Relaxed structures: Ba6ZrSe5S3

In Ba6ZrSe5S3, every S atom was replaced by O or Te. Each began in the structure of Ba6ZrSe5S3, and the atoms and the lattice relaxed within its symmetry.

Ba6ZrSe5S3 (Fmm2), relaxed in SG4 (VASP):
{"group": "Fmm2", "cell": {"a": 12.623, "b": 12.757, "c": 12.706}, "sites": [["Ba", "8b", 0.25, 0.25, 0.0006], ["Ba", "8c", 0, 0.2477, 0.2497], ["Ba", "8d", 0.247, 0, 0.2503], ["S", "4a", 0, 0, 0.2066], ["S", "8c", 0, 0.2041, 0.0005], ["Se", "4a", 0, 0, 0.7847], ["Se", "8b", 0.25, 0.25, 0.2508], ["Se", "8d", 0.2177, 0, 0.0003], ["Zr", "4a", 0, 0, 0.0043]]}

Ba6ZrSe5S3 (Fmm2), relaxed in LDA (SIESTA):
{"group": "Fmm2", "cell": {"a": 12.544, "b": 12.679, "c": 12.625}, "sites": [["Ba", "8b", 0.25, 0.25, 0.0009], ["Ba", "8c", 0, 0.2476, 0.2499], ["Ba", "8d", 0.247, 0, 0.2504], ["S", "4a", 0, 0, 0.2068], ["S", "8c", 0, 0.2047, 0.0003], ["Se", "4a", 0, 0, 0.7833], ["Se", "8b", 0.25, 0.25, 0.2511], ["Se", "8d", 0.2185, 0, 0.0003], ["Zr", "4a", 0, 0, 0.004]]}

Ba6ZrSe5O3 (Fmm2), unstable to distortion according to a learned potential, relaxed in PBEsol (our DFT code):
{"group": "Fmm2", "cell": {"a": 10.429, "b": 12.239, "c": 13.757}, "sites": [["Ba", "8b", 0.25, 0.25, 0.0203], ["Ba", "8c", 0, 0.1803, 0.344], ["Ba", "8d", 0.2017, 0, 0.7239], ["O", "4a", 0, 0, 0.8196], ["O", "8c", 0, 0.1692, 0.9745], ["Se", "4a", 0, 0, 0.1738], ["Se", "8b", 0.25, 0.25, 0.2474], ["Se", "8d", 0.2135, 0, 0.4627], ["Zr", "4a", 0, 0, 0.961]]}

Ba6ZrTe3Se5 (Fmm2), relaxed in PBEsol (our DFT code):
{"group": "Fmm2", "cell": {"a": 12.971, "b": 13.306, "c": 13.194}, "sites": [["Ba", "8b", 0.25, 0.25, 0.0013], ["Ba", "8c", 0, 0.2453, 0.2499], ["Ba", "8d", 0.2436, 0, 0.2508], ["Se", "4a", 0, 0, 0.2086], ["Se", "8b", 0.25, 0.25, 0.2514], ["Se", "8c", 0, 0.2044, 0.0003], ["Te", "4a", 0, 0, 0.7782], ["Te", "8d", 0.2279, 0, 0.0003], ["Zr", "4a", 0, 0, 0.0053]]}

Ba6ZrTe3Se5 (Fmm2), relaxed in SG4 (VASP):
{"group": "Fmm2", "cell": {"a": 12.967, "b": 13.299, "c": 13.188}, "sites": [["Ba", "8b", 0.25, 0.25, 0.0013], ["Ba", "8c", 0, 0.2453, 0.2498], ["Ba", "8d", 0.2436, 0, 0.2507], ["Se", "4a", 0, 0, 0.2087], ["Se", "8b", 0.25, 0.25, 0.2514], ["Se", "8c", 0, 0.2043, 0.0002], ["Te", "4a", 0, 0, 0.7786], ["Te", "8d", 0.2277, 0, 0.0003], ["Zr", "4a", 0, 0, 0.0053]]}

Ba6ZrTe3Se5 (Fmm2), relaxed in LDA (SIESTA):
{"group": "Fmm2", "cell": {"a": 12.873, "b": 13.2, "c": 13.089}, "sites": [["Ba", "8b", 0.25, 0.25, 0.0016], ["Ba", "8c", 0, 0.245, 0.2504], ["Ba", "8d", 0.2436, 0, 0.2507], ["Se", "4a", 0, 0, 0.209], ["Se", "8b", 0.25, 0.25, 0.2517], ["Se", "8c", 0, 0.2053, 0.0003], ["Te", "4a", 0, 0, 0.7768], ["Te", "8d", 0.229, 0, 0.0002], ["Zr", "4a", 0, 0, 0.0044]]}
